Relaxed structures: In0.25Ga0.75As0.3125P0.6875/In0.375Ga0.625As0.125P0.875 on GaAs(001)

Each layer is strained to the substrate's lattice, and an alloy is one quasirandom cell.

A superlattice of the two layers (As10Ga32In16P38), relaxed in r2SCAN:
96
Lattice="7.9917 0 0 0 7.9917 0 0 0 33.5673" pbc="T T T"
In 0.097 0.015 0.646
Ga 3.887 0.009 0.699
Ga 0.059 3.989 0.708
Ga 3.938 3.987 0.735
P 6 3.99 1.921
As 5.906 0.006 2.007
P 1.996 3.984 2.147
P 2.077 0.013 2.219
Ga 2.015 2.014 3.54
In 5.987 2.066 3.527
In 5.981 5.927 3.517
Ga 2.016 5.979 3.497
P 0.093 2.01 4.94
P 0.11 5.981 4.899
P 3.889 5.972 4.938
P 3.91 2.022 4.963
Ga 0.057 4.014 6.247
Ga 0.012 7.972 6.209
Ga 3.988 7.984 6.23
Ga 3.945 4.005 6.267
P 5.994 4.078 7.492
P 6.004 7.91 7.508
P 2.002 3.993 7.624
As 1.989 0.012 7.654
Ga 5.983 5.981 8.9
In 6.023 2.01 8.963
Ga 1.97 2.072 9.003
Ga 2.005 5.932 8.963
As 7.99 5.905 10.316
P 0.104 2.103 10.409
As 3.99 5.982 10.375
As 3.899 2.006 10.468
In 0.099 0.021 11.824
Ga 0.048 3.983 11.818
Ga 3.974 4.014 11.845
Ga 3.903 7.968 11.821
P 6.011 3.993 13.063
As 5.891 0.002 13.177
P 2.01 4.015 13.223
P 2.115 7.977 13.357
Ga 2.047 2.042 14.606
Ga 2.038 5.953 14.638
In 5.962 2.077 14.684
In 5.975 5.914 14.684
P 0.134 2.005 15.979
P 0.129 5.984 16.012
P 3.872 2.117 16.108
P 3.882 5.876 16.12
In 0.093 0.011 17.518
In 3.918 0.007 17.519
In 0.095 3.981 17.535
Ga 3.888 3.99 17.537
As 5.889 3.979 18.941
As 6.001 0.02 19.057
P 2.102 3.983 19.06
P 2.005 0.015 19.153
Ga 2.036 2.027 20.428
Ga 5.963 2.038 20.437
Ga 2.033 5.968 20.37
Ga 5.966 5.959 20.37
P 0.001 5.892 21.612
P 0.003 2.106 21.698
P 4.001 5.991 21.714
P 3.998 1.997 21.804
Ga 0 4.041 23.058
Ga 3.997 4.037 23.069
Ga 3.998 7.945 23.08
In 7.987 7.956 23.075
P 1.999 4.089 24.366
P 5.993 4.088 24.375
P 2.106 7.891 24.474
P 5.883 7.893 24.487
In 2.033 2.028 25.836
Ga 2.029 5.954 25.821
Ga 5.956 5.953 25.834
In 5.951 2.03 25.855
P 0.003 5.987 27.095
P 3.984 5.885 27.213
P 0.004 1.985 27.293
P 3.984 2.1 27.412
In 0.022 4.041 28.717
Ga 3.952 4.043 28.717
In 0.03 7.927 28.729
In 3.965 7.938 28.731
P 2.097 4.027 30.159
As 5.879 4.03 30.208
P 1.998 7.969 30.299
As 5.992 7.967 30.34
Ga 2.029 2.047 31.503
Ga 5.95 2.043 31.639
Ga 2.029 5.95 31.552
Ga 5.952 5.955 31.699
P 0.043 2.127 32.82
P 3.934 2.011 32.944
P 0.047 5.872 32.862
P 3.932 5.981 32.984
